Relaxed crystal structures

Fe7Co4Ga (P-1), relaxed in r2SCAN:
{"group": "P-1", "cell": {"a": 4.729, "b": 4.953, "c": 6.227, "alpha": 82.3, "beta": 77.84, "gamma": 80.12}, "sites": [["Fe", "1a", 0, 0, 0], ["Fe", "2i", 0.1741, 0.5838, 0.3382], ["Fe", "2i", 0.3362, 0.1688, 0.6647], ["Fe", "2i", 0.4939, 0.7537, 0.9938], ["Co", "2i", 0.1657, 0.0846, 0.3332], ["Co", "2i", 0.3362, 0.6718, 0.661], ["Ga", "1c", 0, 0.5, 0]]}

Fe7Co4Ga (P4/mmm), relaxed in r2SCAN:
{"group": "P4/mmm", "cell": {"a": 4.006, "c": 8.617}, "sites": [["Ga", "1a", 0, 0, 0], ["Fe", "1c", 0.5, 0.5, 0], ["Co", "4i", 0, 0.5, 0.17], ["Fe", "2g", 0, 0, 0.3279], ["Fe", "2h", 0.5, 0.5, 0.3304], ["Fe", "2e", 0, 0.5, 0.5]]}

Fe6CoAl (P4/mmm), relaxed in r2SCAN:
{"group": "P4/mmm", "cell": {"a": 4.067, "c": 5.734}, "sites": [["Fe", "1a", 0, 0, 0], ["Fe", "1d", 0.5, 0.5, 0.5], ["Fe", "4i", 0, 0.5, 0.2605], ["Co", "1b", 0, 0, 0.5], ["Al", "1c", 0.5, 0.5, 0]]}

Fe3CoAl4 (P4/mmm), relaxed in r2SCAN:
{"group": "P4/mmm", "cell": {"a": 2.761, "c": 12.864}, "sites": [["Fe", "1a", 0, 0, 0], ["Fe", "2g", 0, 0, 0.2579], ["Co", "1b", 0, 0, 0.5], ["Al", "2h", 0.5, 0.5, 0.1291], ["Al", "2h", 0.5, 0.5, 0.3861]]}

Fe3CoAl4 (P4/mmm), no spin, relaxed in r2SCAN:
{"group": "P4/mmm", "cell": {"a": 2.835, "c": 11.375}, "sites": [["Fe", "1a", 0, 0, 0], ["Fe", "2g", 0, 0, 0.25], ["Co", "1b", 0, 0, 0.5], ["Al", "2h", 0.5, 0.5, 0.1253], ["Al", "2h", 0.5, 0.5, 0.3739]]}

Fe6CoAl (R3m), relaxed in r2SCAN:
{"group": "R3m", "cell": {"a": 4.041, "c": 19.941}, "sites": [["Al", "3a", 0, 0, 0], ["Fe", "3a", 0, 0, 0.1266], ["Fe", "3a", 0, 0, 0.2521], ["Co", "3a", 0, 0, 0.3762], ["Fe", "3a", 0, 0, 0.4978], ["Fe", "3a", 0, 0, 0.6188], ["Fe", "3a", 0, 0, 0.7457], ["Fe", "3a", 0, 0, 0.872]]}

Fe5Co4 (I4/mmm), relaxed in r2SCAN:
{"group": "I4/mmm", "cell": {"a": 2.834, "c": 25.683}, "sites": [["Fe", "2a", 0, 0, 0], ["Fe", "4e", 0, 0, 0.1107], ["Fe", "4e", 0, 0, 0.2208], ["Co", "4e", 0, 0, 0.3341], ["Co", "4e", 0, 0, 0.4447]]}
